Relaxed crystal structures

CsMn3CoP3 (Pmm2), relaxed in r2SCAN:
{"group": "Pmm2", "cell": {"a": 4.013, "b": 3.9, "c": 10.143}, "sites": [["Cs", "1a", 0, 0, 0], ["P", "1d", 0.5, 0.5, 0.2345], ["Mn", "1b", 0, 0.5, 0.3578], ["Mn", "1c", 0.5, 0, 0.3712], ["P", "1a", 0, 0, 0.5125], ["Mn", "1b", 0, 0.5, 0.6436], ["Co", "1c", 0.5, 0, 0.6348], ["P", "1d", 0.5, 0.5, 0.7554]]}

Mn3P2 (P-4m2), relaxed in r2SCAN:
{"group": "P-4m2", "cell": {"a": 3.981, "c": 5.786}, "sites": [["Mn", "1a", 0, 0, 0], ["Mn", "1b", 0.5, 0.5, 0], ["Mn", "1d", 0, 0, 0.5], ["P", "2g", 0, 0.5, 0.2386]]}

LiMn3P2 (P-4m2), relaxed in r2SCAN:
{"group": "P-4m2", "cell": {"a": 4.054, "c": 5.677}, "sites": [["Mn", "1a", 0, 0, 0], ["Mn", "1b", 0.5, 0.5, 0], ["Mn", "1d", 0, 0, 0.5], ["Li", "1c", 0.5, 0.5, 0.5], ["P", "2g", 0, 0.5, 0.2417]]}

BaMn3P3 (Pmm2), relaxed in r2SCAN:
{"group": "Pmm2", "cell": {"a": 3.941, "b": 3.991, "c": 9.415}, "sites": [["Ba", "1a", 0, 0, 0], ["P", "1d", 0.5, 0.5, 0.2154], ["Mn", "1b", 0, 0.5, 0.3624], ["Mn", "1c", 0.5, 0, 0.3585], ["P", "1a", 0, 0, 0.5069], ["Mn", "1b", 0, 0.5, 0.6647], ["P", "1d", 0.5, 0.5, 0.8052]]}

Mn5P3 (Imm2), relaxed in r2SCAN:
{"group": "Imm2", "cell": {"a": 3.885, "b": 12.002, "c": 5.771}, "sites": [["Mn", "4d", 0, 0.3296, 0], ["Mn", "2a", 0, 0, 0.4279], ["Mn", "4d", 0, 0.362, 0.5021], ["P", "2b", 0, 0.5, 0.1948], ["P", "4d", 0, 0.1814, 0.2579]]}

Mn2P (F-43m), relaxed in r2SCAN:
{"group": "F-43m", "cell": {"a": 5.547}, "sites": [["P", "4a", 0, 0, 0], ["Mn", "4b", 0.5, 0.5, 0.5], ["Mn", "4c", 0.25, 0.25, 0.25]]}

Mn3CuP2 (P-4m2), relaxed in r2SCAN:
{"group": "P-4m2", "cell": {"a": 3.969, "c": 5.685}, "sites": [["Mn", "1a", 0, 0, 0], ["Mn", "1b", 0.5, 0.5, 0], ["Mn", "1d", 0, 0, 0.5], ["Cu", "1c", 0.5, 0.5, 0.5], ["P", "2g", 0, 0.5, 0.2488]]}

Mn3ZnP2 (P-4m2), relaxed in r2SCAN:
{"group": "P-4m2", "cell": {"a": 3.945, "c": 5.838}, "sites": [["Mn", "1a", 0, 0, 0], ["Mn", "1b", 0.5, 0.5, 0], ["Mn", "1d", 0, 0, 0.5], ["Zn", "1c", 0.5, 0.5, 0.5], ["P", "2g", 0, 0.5, 0.2419]]}

K2Mn3P3 (Imm2), relaxed in r2SCAN:
{"group": "Imm2", "cell": {"a": 4.064, "b": 4.139, "c": 21.225}, "sites": [["P", "2a", 0, 0, 0.5], ["Mn", "2b", 0, 0.5, 0.0643], ["Mn", "2b", 0, 0.5, 0.564], ["P", "2a", 0, 0, 0.1271], ["Mn", "2b", 0, 0.5, 0.1966], ["P", "2a", 0, 0, 0.7587], ["K", "2a", 0, 0, 0.3196], ["K", "2a", 0, 0, 0.9306]]}
